Relaxed surfaces of V3Si (Pm-3n)

Miller indices refer to the conventional cell with roughly a = 4.6 Å. A slab's termination, or an adsorbate's site, needn't be the most stable one. Unless it was free, the lattice is the bulk crystal's, which may come from another functional.

A (100) slab (12 Si and 36 V atoms), relaxed in PBEsol:
48
Lattice="6.5748 0 0 0 6.5748 0 0 0 28.5073" pbc="T T F"
V 1.644 1.644 7.393
Si 3.297 3.297 8.437
Si 6.566 6.566 8.437
V 4.057 0.813 8.55
V 5.805 2.474 8.55
V 0.813 4.057 8.55
V 2.474 5.805 8.55
V 4.931 4.931 9.428
V 1.644 1.644 9.561
V 5.743 0.821 10.765
V 4.119 2.467 10.765
Si 6.559 3.304 10.816
V 2.467 4.119 10.765
V 0.821 5.743 10.765
Si 3.304 6.559 10.816
V 1.644 1.644 11.95
V 4.931 4.931 11.938
V 4.116 0.822 13.085
V 5.746 2.465 13.085
Si 3.29 3.29 13.088
V 0.822 4.116 13.085
V 2.465 5.746 13.085
Si 6.573 6.573 13.088
V 4.931 4.931 14.25
V 1.644 1.644 14.258
Si 3.285 0.002 15.42
V 5.753 0.829 15.422
V 4.11 2.459 15.422
Si 0.002 3.285 15.42
V 2.459 4.11 15.422
V 0.829 5.753 15.422
V 1.644 1.644 16.569
V 4.931 4.931 16.558
Si 0.016 0.016 17.692
V 4.108 0.832 17.742
V 5.754 2.456 17.742
Si 3.271 3.271 17.692
V 0.832 4.108 17.742
V 2.456 5.754 17.742
V 4.931 4.931 18.946
V 1.644 1.644 19.079
V 5.762 0.77 19.958
V 4.1 2.518 19.958
V 2.518 4.1 19.958
V 0.77 5.762 19.958
Si 3.278 0.009 20.071
Si 0.009 3.278 20.071
V 4.931 4.931 21.114

A (100) slab (6 Si and 18 V atoms), relaxed in PBEsol with the first 8 atoms held:
24
Lattice="4.6491 0 0 0 4.6491 0 0 0 27.345" pbc="T T F"
V 0 2.325 11.929
Si 0 0 13.091
V 2.325 1.162 13.091
V 2.325 3.487 13.091
V 0 2.325 14.254
V 1.162 0 15.416
V 3.487 0 15.416
Si 2.325 2.325 15.416
V 0 2.325 7.374
Si 0 0 8.45
V 2.325 1.198 8.515
V 2.325 3.451 8.515
V 0 2.325 9.521
V 1.167 0 10.757
V 3.482 0 10.757
Si 2.325 2.325 10.803
V 0 2.325 16.579
Si 0 0 17.701
V 2.325 1.166 17.721
V 2.325 3.483 17.721
V 0 2.325 19.056
V 1.251 0 19.908
V 3.399 0 19.908
Si 2.325 2.325 20.041

A (210) slab (20 Si and 60 V atoms), relaxed in PBEsol:
80
Lattice="4.6491 0 0 0 20.7914 0 0 0 24.9557" pbc="T T F"
Si 0 20.704 7.462
V 0 4.16 7.938
V 0 14.548 7.971
V 2.325 0.361 8.27
Si 2.325 13.5 8.3
Si 2.325 3.089 8.355
V 2.325 5.634 8.367
V 1.276 8.306 8.444
V 3.373 8.306 8.444
V 2.325 10.753 8.37
V 2.325 16.041 8.362
V 1.229 18.715 8.432
V 3.42 18.715 8.432
V 0 2.105 8.819
V 0 12.571 8.877
Si 0 6.205 9.405
Si 0 16.609 9.426
V 0 10.377 9.776
V 0 0.017 9.934
V 2.325 11.913 10.318
V 2.325 1.535 10.359
V 1.172 4.146 10.396
V 3.477 4.146 10.396
V 2.325 6.728 10.359
V 1.168 14.54 10.392
V 3.481 14.54 10.392
V 2.325 17.14 10.367
Si 2.325 9.354 10.474
Si 2.325 19.762 10.464
V 0 8.292 10.91
V 0 18.696 10.937
Si 0 2.091 11.447
Si 0 12.453 11.422
V 0 6.226 11.975
V 0 16.63 11.994
V 2.325 2.621 12.449
V 2.325 13.021 12.43
V 1.156 0.014 12.479
V 3.493 0.014 12.479
Si 2.325 5.198 12.478
V 2.325 7.775 12.507
V 1.156 10.381 12.477
V 3.493 10.381 12.477
Si 2.325 15.594 12.478
V 2.325 18.166 12.526
V 0 4.17 12.981
V 0 14.557 12.961
Si 0 8.305 13.508
Si 0 18.734 13.533
V 0 2.104 14.045
V 0 12.491 14.019
Si 2.325 1.041 14.481
Si 2.325 11.425 14.492
V 2.325 3.668 14.597
V 1.172 6.25 14.56
V 3.477 6.25 14.56
V 2.325 8.861 14.597
V 2.325 14.047 14.588
V 1.168 16.647 14.564
V 3.481 16.647 14.564
V 2.325 19.274 14.638
V 0 10.379 15.022
V 0 0.018 15.179
Si 0 14.578 15.53
Si 0 4.19 15.55
V 0 8.291 16.136
V 0 18.616 16.079
V 1.276 2.09 16.511
V 3.373 2.09 16.511
V 1.229 12.472 16.524
V 3.42 12.472 16.524
V 2.325 4.761 16.588
Si 2.325 7.306 16.601
V 2.325 15.146 16.593
V 2.325 20.435 16.585
V 2.325 10.035 16.686
Si 2.325 17.688 16.655
V 0 6.236 17.017
V 0 16.64 16.985
Si 0 10.483 17.494

A (211) slab (12 Si and 36 V atoms), relaxed in PBEsol:
48
Lattice="6.5748 0 0 0 8.0525 0 0 0 24.9989" pbc="T T F"
V 0.89 2.059 7.489
V 5.685 6.085 7.489
Si 3.296 1.243 7.839
V 4.985 3.16 7.794
Si 3.278 5.269 7.839
V 1.589 7.186 7.794
V 5.882 0.701 8.277
V 0.692 4.727 8.277
V 2.417 3.31 9.162
V 4.157 7.336 9.162
V 1.621 0.625 9.612
V 4.954 4.651 9.612
Si 0.004 2.674 9.742
Si 6.571 6.7 9.742
V 4.133 2.023 10.117
V 2.442 6.049 10.117
V 5.748 0.649 11.081
V 0.827 4.675 11.081
Si 3.278 4.014 11.539
Si 3.296 8.04 11.539
V 1.683 2.003 11.559
V 4.891 6.029 11.559
V 5.739 3.372 12.052
V 0.836 7.398 12.052
V 4.124 1.997 12.947
V 2.451 6.023 12.947
V 1.604 3.365 13.44
V 4.971 7.391 13.44
Si 0.009 1.355 13.46
Si 6.566 5.381 13.46
V 2.461 0.693 13.918
V 4.114 4.719 13.918
V 5.729 3.345 14.882
V 0.846 7.371 14.882
Si 3.284 2.694 15.257
Si 3.291 6.72 15.257
V 4.908 0.717 15.387
V 1.667 4.744 15.387
V 0.87 2.058 15.837
V 5.705 6.085 15.837
V 2.595 0.641 16.722
V 3.98 4.667 16.722
Si 0.009 0.099 17.16
V 4.877 2.208 17.205
Si 6.566 4.125 17.16
V 1.698 6.235 17.205
V 2.397 3.31 17.51
V 4.177 7.336 17.51

A (111) slab (16 Si and 48 V atoms), relaxed in PBEsol:
64
Lattice="6.5748 0 0 0 11.3879 0 0 0 25.2966" pbc="T T F"
V 5.099 0.189 7.476
V 0.938 1.182 7.488
V 0.567 9.996 7.464
Si 3.314 1.946 8.041
Si 6.568 7.603 8.075
V 2.391 10.857 8.646
V 5.873 2.292 8.68
V 1.608 3.91 8.685
V 5.614 5.139 8.703
V 2.511 7.997 8.664
V 4.951 9.603 8.674
Si 3.264 5.699 9.432
Si 0.021 11.376 9.473
V 4.132 0.444 9.943
V 1.627 1.943 9.92
V 0.768 6.109 9.913
V 0.886 9.024 9.937
V 4.157 3.353 9.956
V 4.883 7.61 9.952
Si 0 3.791 10.668
Si 3.289 9.49 10.667
V 5.756 1.46 11.345
V 2.431 4.244 11.298
V 4.958 5.696 11.301
V 2.425 7.15 11.298
V 5.737 9.916 11.341
V 1.704 11.384 11.34
Si 3.301 1.912 11.97
Si 6.562 7.578 11.987
V 0.843 2.341 12.647
V 4.897 3.821 12.646
V 4.123 8.039 12.646
V 4.131 10.945 12.649
V 0.836 5.246 12.651
V 1.61 9.465 12.651
Si 3.275 5.708 13.31
Si 0.013 11.374 13.327
V 2.469 0.438 13.952
V 4.992 1.902 13.956
V 2.45 3.37 13.956
V 5.713 6.135 13.998
V 1.671 7.59 13.996
V 5.718 9.042 13.999
Si 0.001 3.796 14.63
Si 3.287 9.495 14.628
V 1.595 5.676 15.345
V 0.87 9.933 15.341
V 0.845 1.454 15.354
V 4.173 4.262 15.359
V 4.055 7.177 15.384
V 4.914 11.342 15.376
Si 3.308 1.91 15.824
Si 6.551 7.587 15.865
V 1.664 3.683 16.623
V 5.799 5.289 16.633
V 2.327 8.147 16.594
V 4.896 9.376 16.612
V 2.585 10.994 16.617
V 5.678 2.429 16.651
Si 3.28 5.683 17.221
Si 0.027 11.34 17.256
V 4.225 0.716 17.808
V 1.812 1.709 17.82
V 3.855 3.29 17.833

A (110) slab (8 Si and 24 V atoms), relaxed in PBEsol with the first 12 atoms held:
32
Lattice="4.6491 0 0 0 6.5748 0 0 0 26.8878" pbc="T T F"
V 2.325 4.109 11.389
V 0 5.753 11.389
V 1.162 1.644 12.211
V 3.487 1.644 12.211
V 0 4.109 13.033
V 2.325 5.753 13.033
Si 0 0 13.855
Si 2.325 3.287 13.855
V 2.325 0.822 14.677
V 0 2.466 14.677
V 1.162 4.931 15.499
V 3.487 4.931 15.499
Si 0 0.113 7.481
Si 2.325 3.175 7.481
V 2.325 0.733 8.073
V 0 2.555 8.073
V 1.162 4.931 8.895
V 3.487 4.931 8.895
V 0 0.902 9.801
V 2.325 2.385 9.801
Si 0 3.308 10.58
Si 2.325 6.554 10.58
V 0 0.84 16.318
V 2.325 2.447 16.318
Si 0 3.303 17.094
Si 2.325 6.559 17.094
V 2.325 4.164 18.128
V 0 5.698 18.128
V 1.162 1.644 18.675
V 3.487 1.644 18.675
V 0 3.927 19.474
V 2.325 5.935 19.474

A (310) slab (28 Si and 84 V atoms), relaxed in PBEsol:
112
Lattice="4.6491 0 0 0 29.4035 0 0 0 24.8512" pbc="T T F"
V 1.244 27.168 7.557
V 3.405 27.168 7.557
V 2.325 15.198 7.711
V 2.325 0.175 7.783
V 0 3.96 7.818
V 0 18.828 7.814
Si 2.325 2.887 8.014
Si 2.325 17.724 7.986
Si 0 10.116 8.078
Si 0 24.975 8.144
V 2.325 5.39 8.396
V 0 16.649 8.427
V 2.325 20.211 8.432
V 0 1.901 8.478
V 1.226 8.024 8.8
V 3.423 8.024 8.8
V 2.325 10.458 8.942
V 1.234 22.816 8.887
V 3.415 22.816 8.887
V 0 14.458 9.143
V 2.325 25.292 9.065
V 0 29 9.084
Si 2.325 13.213 9.393
Si 0 5.814 9.524
Si 0 20.611 9.569
V 0 12.09 9.687
V 2.325 15.822 9.743
Si 2.325 27.899 9.671
V 2.325 1.065 9.831
V 0 26.795 9.967
V 1.168 3.646 10.225
V 3.481 3.646 10.225
V 1.158 18.419 10.207
V 3.491 18.419 10.207
V 2.325 6.221 10.527
V 0 9.906 10.548
V 2.325 20.968 10.59
V 0 24.639 10.703
Si 2.325 8.8 10.944
Si 0 1.442 10.988
Si 0 16.209 10.951
Si 2.325 23.54 11.072
V 2.325 11.351 11.156
V 0 7.688 11.287
V 0 22.438 11.362
V 2.325 26.074 11.458
V 1.161 13.957 11.584
V 3.488 13.957 11.584
V 1.157 28.647 11.78
V 3.492 28.647 11.78
V 2.325 16.563 12.003
V 2.325 1.866 12.058
V 0 5.496 12.072
V 0 20.208 12.099
Si 0 11.767 12.309
Si 2.325 4.411 12.426
Si 2.325 19.112 12.426
Si 0 26.458 12.542
V 0 3.325 12.779
V 2.325 6.955 12.793
V 0 18.016 12.752
V 2.325 21.662 12.849
V 1.157 9.577 13.071
V 3.492 9.577 13.071
V 1.161 24.267 13.267
V 3.488 24.267 13.267
V 2.325 12.15 13.393
V 0 15.787 13.489
V 0 1.133 13.564
V 2.325 26.873 13.696
Si 2.325 14.684 13.779
Si 2.325 0.021 13.908
Si 0 7.38 13.863
Si 0 22.015 13.9
V 0 13.585 14.148
V 2.325 2.6 14.324
V 2.325 17.256 14.262
V 0 28.319 14.303
V 1.168 5.175 14.626
V 3.481 5.175 14.626
V 1.158 19.806 14.644
V 3.491 19.806 14.644
V 0 11.429 14.884
V 2.325 7.756 15.021
V 2.325 22.402 15.108
Si 2.325 10.326 15.18
V 0 26.135 15.164
Si 0 3.007 15.327
Si 0 17.614 15.282
Si 2.325 25.011 15.458
V 0 23.767 15.708
V 0 9.224 15.768
V 2.325 12.932 15.787
V 2.325 27.766 15.909
V 1.234 15.409 15.964
V 3.415 15.409 15.964
V 1.226 0.797 16.052
V 3.423 0.797 16.052
V 0 6.92 16.373
V 2.325 18.013 16.419
V 0 21.576 16.424
V 2.325 3.431 16.455
Si 0 13.25 16.707
Si 2.325 5.934 16.837
Si 0 28.108 16.773
Si 2.325 20.501 16.865
V 0 4.861 17.033
V 0 19.396 17.037
V 2.325 8.646 17.069
V 2.325 23.027 17.14
V 1.244 11.057 17.294
V 3.405 11.057 17.294

A (221) slab (28 Si and 84 V atoms), relaxed in PBEsol:
112
Lattice="10.3957 0 0 -4.1583 12.4749 0 0 0 25.4079" pbc="T T F"
V 1.629 1.188 7.447
Si 4.11 1.413 7.446
V -0.378 7.417 7.507
V -1.189 4.995 7.875
V -3.302 11.233 7.86
V 9.541 0.701 8.145
V 3.171 3.706 8.109
V 7.507 6.937 8.122
Si 5.235 5.124 8.191
V 1.108 10.104 8.194
Si 3.212 11.435 8.16
V -1.122 11.794 8.544
V 0.962 5.519 8.584
V 0.629 2.74 8.826
V 5.791 2.676 8.752
V -1.451 8.955 8.823
V 3.692 8.958 8.824
Si 6.276 9.032 8.942
Si 8.354 2.805 8.958
V 3.114 6.179 9.249
V 1.036 12.45 9.2
V 1.035 8.196 9.511
V 3.09 1.964 9.635
V 7.313 5.113 9.554
V 5.247 11.336 9.567
Si 1.073 0.384 9.741
Si -1.003 6.617 9.76
V 7.275 0.708 9.989
V 5.153 6.934 9.971
V 2.604 10.31 10.32
V 4.675 4.069 10.369
V -0.485 4.197 10.376
Si 2.097 4.168 10.447
V -2.565 10.427 10.366
Si 0.01 10.396 10.437
V 7.295 7.604 10.75
V 9.378 1.371 10.754
Si 5.215 1.719 11.149
V 5.163 9.53 11.149
V 3.162 0.171 11.177
V 7.252 3.304 11.152
V 1.085 6.416 11.175
Si 3.116 7.96 11.16
V 1.043 2.117 11.582
V -1.03 8.354 11.579
Si 6.227 5.543 11.91
V 3.655 5.574 11.909
V 1.585 11.812 11.912
Si 4.159 11.779 11.914
V -1.578 5.528 11.964
V -3.648 11.764 11.967
V 3.148 2.766 12.335
V 1.06 8.996 12.334
V 7.299 1.55 12.665
Si -1.04 3.119 12.704
V 1.017 4.687 12.743
V 5.217 7.784 12.671
Si -3.119 9.356 12.704
V -1.058 10.928 12.737
V 5.169 3.472 13.073
V 3.098 9.717 13.073
V 9.894 0.709 13.444
V 7.806 6.948 13.441
Si 2.089 0.694 13.497
V 4.661 0.663 13.498
Si -0.001 6.933 13.494
V 2.573 6.9 13.496
V 7.274 4.12 13.826
V 5.188 10.358 13.829
V 5.154 6.066 14.231
Si 1.042 10.752 14.248
V 3.073 12.296 14.233
V 1.064 2.933 14.256
Si 3.102 4.519 14.259
V -1.005 9.182 14.258
V -1.061 4.867 14.654
V -3.137 11.108 14.658
V 8.802 2.04 15.032
Si 6.219 2.069 14.961
V 3.642 2.168 15.038
Si 4.149 8.316 14.971
V 6.723 8.285 15.042
V 1.554 8.402 15.088
V 1.041 5.529 15.419
V -0.994 11.778 15.437
Si 5.161 12.095 15.648
Si 7.243 5.854 15.666
V 5.227 4.273 15.773
V -1.088 7.376 15.841
V 1.003 1.124 15.854
V 3.124 10.516 15.896
V 5.202 0.058 16.159
V 3.122 6.262 16.207
Si -0.037 3.432 16.45
Si -2.118 9.681 16.466
V 7.687 3.497 16.581
V 0.467 9.755 16.584
V 5.609 9.757 16.585
V 2.526 3.562 16.656
V 7.354 0.719 16.824
V 5.28 6.918 16.864
Si 3.081 1.113 17.217
Si 0.947 7.277 17.248
V 3.05 8.608 17.213
V 5.146 2.532 17.299
V -1.224 5.537 17.263
V -3.349 11.776 17.285
V 9.506 1.242 17.533
V 7.461 7.479 17.548
V 4.536 11.295 17.901
Si 4.207 4.824 17.962
V 6.687 5.049 17.961

A (321) slab (18 Si and 54 V atoms), relaxed in PBEsol with the first 30 atoms held:
72
Lattice="8.0525 0 0 2.6842 10.0432 0 0 0 25.4321" pbc="T T F"
V 7.381 4.484 10.697
V 6.039 6.994 10.697
V 2.013 1.076 11.008
V 3.355 6.098 11.008
Si 4.026 8.608 11.008
Si 8.052 8.608 11.008
V 7.381 0.179 11.318
V 6.039 2.69 11.318
V 4.697 0.897 11.939
V 3.355 3.408 11.939
V 0.671 2.511 12.25
Si 1.342 5.022 12.25
Si 5.368 5.022 12.25
V 2.013 7.532 12.25
V 7.381 6.636 12.561
V 6.039 9.146 12.561
V 4.697 7.353 13.182
V 3.355 9.864 13.182
Si 2.684 1.435 13.493
Si 6.71 1.435 13.493
V 7.381 3.946 13.493
V 8.724 8.967 13.493
V 4.697 3.049 13.803
V 3.355 5.56 13.803
V 2.013 3.766 14.425
V 8.724 6.277 14.425
V 4.697 0.359 14.735
V 6.039 5.38 14.735
Si 2.684 7.891 14.735
Si 6.71 7.891 14.735
Si 9.251 9.372 7.406
V 7.319 1.715 7.483
V 8.78 6.748 7.502
Si 5.363 9.391 7.492
V 4.57 0.957 7.589
V 3.304 3.385 7.788
V 2.074 1.718 8.246
V 8.618 4.125 8.267
V 6.088 3.101 8.504
V 7.349 8.207 8.518
Si 2.639 5.707 8.634
Si 6.683 5.751 8.552
V 4.587 7.406 8.772
V 3.313 9.933 8.812
V 10.069 8.061 9.417
V 5.992 0.579 9.472
V 4.701 4.628 9.711
Si 4.033 2.136 9.832
Si 8.052 2.157 9.835
V 6.082 9.678 9.83
V 1.998 3.743 10.07
V 8.683 6.288 10.089
V 0.643 1.999 15.051
V 4.721 9.471 15.134
V 7.412 0.151 15.713
V 6.052 2.71 15.724
Si 4.021 4.336 15.856
Si 8.059 4.321 15.926
V 3.367 1.853 15.968
V 4.667 6.848 16.087
V 8.652 8.358 16.238
V 2.134 5.958 16.374
V 7.463 6.682 16.84
V 6.157 9.103 16.897
V 3.274 8.461 17.098
Si 5.41 0.695 17.156
Si 1.445 0.826 17.177
V 2.05 3.448 17.152
V 7.45 2.256 17.399
V 5.99 4.713 17.374
V 4.479 2.986 17.888
V 3.668 5.429 18.028
